Relaxed crystal structures

ScV3O9 (C2/c), relaxed in r2SCAN+U:
{"group": "C2/c", "cell": {"a": 14.395, "b": 7.137, "c": 10.294, "beta": 125.99}, "sites": [["Sc", "4c", 0.25, 0.25, 0], ["V", "4e", 0, 0.4685, 0.25], ["V", "8f", 0.1173, 0.1022, 0.1775], ["O", "4a", 0, 0, 0], ["O", "8f", 0.0697, 0.3235, 0.1934], ["O", "8f", 0.0977, 0.3985, 0.902], ["O", "8f", 0.1575, 0.0309, 0.8343], ["O", "8f", 0.2252, 0.1283, 0.1628]]}

Mg3Fe4V6O24 (P-1), relaxed in r2SCAN+U:
{"group": "P-1", "cell": {"a": 6.657, "b": 8.053, "c": 9.738, "alpha": 105.12, "beta": 106.13, "gamma": 101.99}, "sites": [["Mg", "1a", 0, 0, 0], ["Mg", "2i", 0.2784, 0.7967, 0.2902], ["Fe", "2i", 0.0495, 0.7133, 0.5168], ["Fe", "2i", 0.3804, 0.4552, 0.1107], ["V", "2i", 0.0997, 0.5916, 0.8322], ["V", "2i", 0.225, 0.1559, 0.7739], ["V", "2i", 0.3953, 0.2271, 0.3707], ["O", "2i", 0.0123, 0.2142, 0.6666], ["O", "2i", 0.0692, 0.5518, 0.6421], ["O", "2i", 0.1194, 0.8017, 0.9141], ["O", "2i", 0.1313, 0.5357, 0.1527], ["O", "2i", 0.1866, 0.9384, 0.6922], ["O", "2i", 0.219, 0.1997, 0.9583], ["O", "2i", 0.2325, 0.2796, 0.4689], ["O", "2i", 0.2584, 0.0184, 0.2349], ["O", "2i", 0.332, 0.5361, 0.9225], ["O", "2i", 0.3589, 0.7692, 0.4995], ["O", "2i", 0.4425, 0.3753, 0.2789], ["O", "2i", 0.473, 0.2684, 0.7719]]}

Mg3Fe4V6O24 (P1), relaxed in r2SCAN+U:
{"group": "P1", "cell": {"a": 6.656, "b": 8.054, "c": 9.776, "alpha": 105.33, "beta": 105.5, "gamma": 102.1}, "sites": [["Mg", "1a", 0.032, 0.002, 0.029], ["Mg", "1a", 0.272, 0.7889, 0.292], ["Mg", "1a", 0.7151, 0.2064, 0.7088], ["Fe", "1a", 0.0418, 0.7083, 0.5176], ["Fe", "1a", 0.9494, 0.2853, 0.4858], ["Fe", "1a", 0.376, 0.4508, 0.11], ["Fe", "1a", 0.6175, 0.5456, 0.8925], ["V", "1a", 0.0988, 0.5895, 0.8334], ["V", "1a", 0.8946, 0.4006, 0.168], ["V", "1a", 0.2194, 0.1544, 0.7747], ["V", "1a", 0.7718, 0.8398, 0.2302], ["V", "1a", 0.3949, 0.2257, 0.3729], ["V", "1a", 0.5929, 0.7676, 0.6271], ["O", "1a", 0.0098, 0.2163, 0.67], ["O", "1a", 0.982, 0.7805, 0.335], ["O", "1a", 0.0674, 0.5495, 0.6437], ["O", "1a", 0.924, 0.4415, 0.3575], ["O", "1a", 0.1225, 0.8007, 0.916], ["O", "1a", 0.8808, 0.1908, 0.0881], ["O", "1a", 0.1254, 0.529, 0.1528], ["O", "1a", 0.8657, 0.4655, 0.8488], ["O", "1a", 0.1792, 0.9375, 0.6895], ["O", "1a", 0.8129, 0.058, 0.3134], ["O", "1a", 0.2157, 0.1949, 0.9597], ["O", "1a", 0.7854, 0.7982, 0.0486], ["O", "1a", 0.2318, 0.2785, 0.4706], ["O", "1a", 0.7599, 0.712, 0.5316], ["O", "1a", 0.2578, 0.0136, 0.238], ["O", "1a", 0.7155, 0.9802, 0.7494], ["O", "1a", 0.3284, 0.5337, 0.9254], ["O", "1a", 0.6639, 0.4565, 0.0777], ["O", "1a", 0.3448, 0.7531, 0.4952], ["O", "1a", 0.6396, 0.2332, 0.5017], ["O", "1a", 0.436, 0.3686, 0.2771], ["O", "1a", 0.5537, 0.6287, 0.7288], ["O", "1a", 0.4668, 0.2689, 0.7726], ["O", "1a", 0.5218, 0.7264, 0.2296]]}
